Relaxed crystal structures

Li2Mg3GeSi (R3m), relaxed in HSE06:
{"group": "R3m", "cell": {"a": 4.495, "c": 22.143}, "sites": [["Li", "3a", 0, 0, 0], ["Li", "3a", 0, 0, 0.3776], ["Mg", "3a", 0, 0, 0.1194], ["Mg", "3a", 0, 0, 0.617], ["Mg", "3a", 0, 0, 0.8621], ["Ge", "3a", 0, 0, 0.2456], ["Si", "3a", 0, 0, 0.7396]]}

Li2MgSi (F-43m), relaxed in HSE06:
{"group": "F-43m", "cell": {"a": 6.34}, "sites": [["Si", "4a", 0, 0, 0], ["Mg", "4c", 0.25, 0.25, 0.25], ["Li", "4d", 0.75, 0.75, 0.75], ["Li", "4b", 0.5, 0.5, 0.5]]}

Li2MgAl (F-43m), relaxed in HSE06:
{"group": "F-43m", "cell": {"a": 6.628}, "sites": [["Al", "4a", 0, 0, 0], ["Mg", "4c", 0.25, 0.25, 0.25], ["Li", "4d", 0.75, 0.75, 0.75], ["Li", "4b", 0.5, 0.5, 0.5]]}

Li7Mg3Si2 (P-3m1), relaxed in HSE06:
{"group": "P-3m1", "cell": {"a": 4.592, "c": 11.218}, "sites": [["Li", "1a", 0, 0, 0], ["Li", "2d", "1/3", "2/3", 0.0729], ["Si", "2d", "1/3", "2/3", 0.836], ["Li", "2c", 0, 0, 0.2278], ["Li", "2d", "1/3", "2/3", 0.295], ["Mg", "2d", "1/3", "2/3", 0.6006], ["Mg", "1b", 0, 0, 0.5]]}

Li7Si2 (P-3m1), relaxed in HSE06:
{"group": "P-3m1", "cell": {"a": 4.371, "c": 7.926}, "sites": [["Li", "1a", 0, 0, 0], ["Li", "2d", "1/3", "2/3", 0.1026], ["Si", "2d", "1/3", "2/3", 0.762], ["Li", "2c", 0, 0, 0.3166], ["Li", "2d", "1/3", "2/3", 0.4227]]}

LiMg2Si (Fm-3m), relaxed in HSE06:
{"group": "Fm-3m", "cell": {"a": 6.594}, "sites": [["Si", "4a", 0, 0, 0], ["Mg", "8c", 0.25, 0.25, 0.25], ["Li", "4b", 0.5, 0.5, 0.5]]}

Li4Mg2AlSi (P-4m2), relaxed in HSE06:
{"group": "P-4m2", "cell": {"a": 4.541, "c": 6.623}, "sites": [["Si", "1a", 0, 0, 0], ["Al", "1c", 0.5, 0.5, 0.5], ["Mg", "2g", 0, 0.5, 0.2419], ["Li", "2g", 0, 0.5, 0.7594], ["Li", "1b", 0.5, 0.5, 0], ["Li", "1d", 0, 0, 0.5]]}

Li4Mg2AlSi (R-3m), relaxed in HSE06:
{"group": "R-3m", "cell": {"a": 4.591, "c": 22.413}, "sites": [["Si", "3a", 0, 0, 0], ["Al", "3b", 0, 0, 0.5], ["Mg", "6c", 0, 0, 0.1211], ["Li", "6c", 0, 0, 0.2614], ["Li", "6c", 0, 0, 0.3734]]}

Li2MgGe (Fm-3m), relaxed in HSE06:
{"group": "Fm-3m", "cell": {"a": 6.293}, "sites": [["Ge", "4a", 0, 0, 0], ["Li", "8c", 0.25, 0.25, 0.25], ["Mg", "4b", 0.5, 0.5, 0.5]]}

Li5Mg2Ge (P4/mmm), relaxed in HSE06:
{"group": "P4/mmm", "cell": {"a": 4.565, "c": 6.713}, "sites": [["Ge", "1a", 0, 0, 0], ["Li", "1c", 0.5, 0.5, 0], ["Li", "4i", 0, 0.5, 0.2101], ["Mg", "1b", 0, 0, 0.5], ["Mg", "1d", 0.5, 0.5, 0.5]]}

Li6Mg3Si2 (Pmm2), relaxed in HSE06:
{"group": "Pmm2", "cell": {"a": 4.563, "b": 4.511, "c": 9.692}, "sites": [["Mg", "1a", 0, 0, 0], ["Li", "1d", 0.5, 0.5, 0.003], ["Si", "1b", 0, 0.5, 0.1877], ["Li", "1c", 0.5, 0, 0.1578], ["Si", "1c", 0.5, 0, 0.8502], ["Li", "1a", 0, 0, 0.3152], ["Li", "1d", 0.5, 0.5, 0.3154], ["Li", "1a", 0, 0, 0.7242], ["Li", "1d", 0.5, 0.5, 0.7338], ["Mg", "1b", 0, 0.5, 0.4846], ["Mg", "1c", 0.5, 0, 0.5543]]}
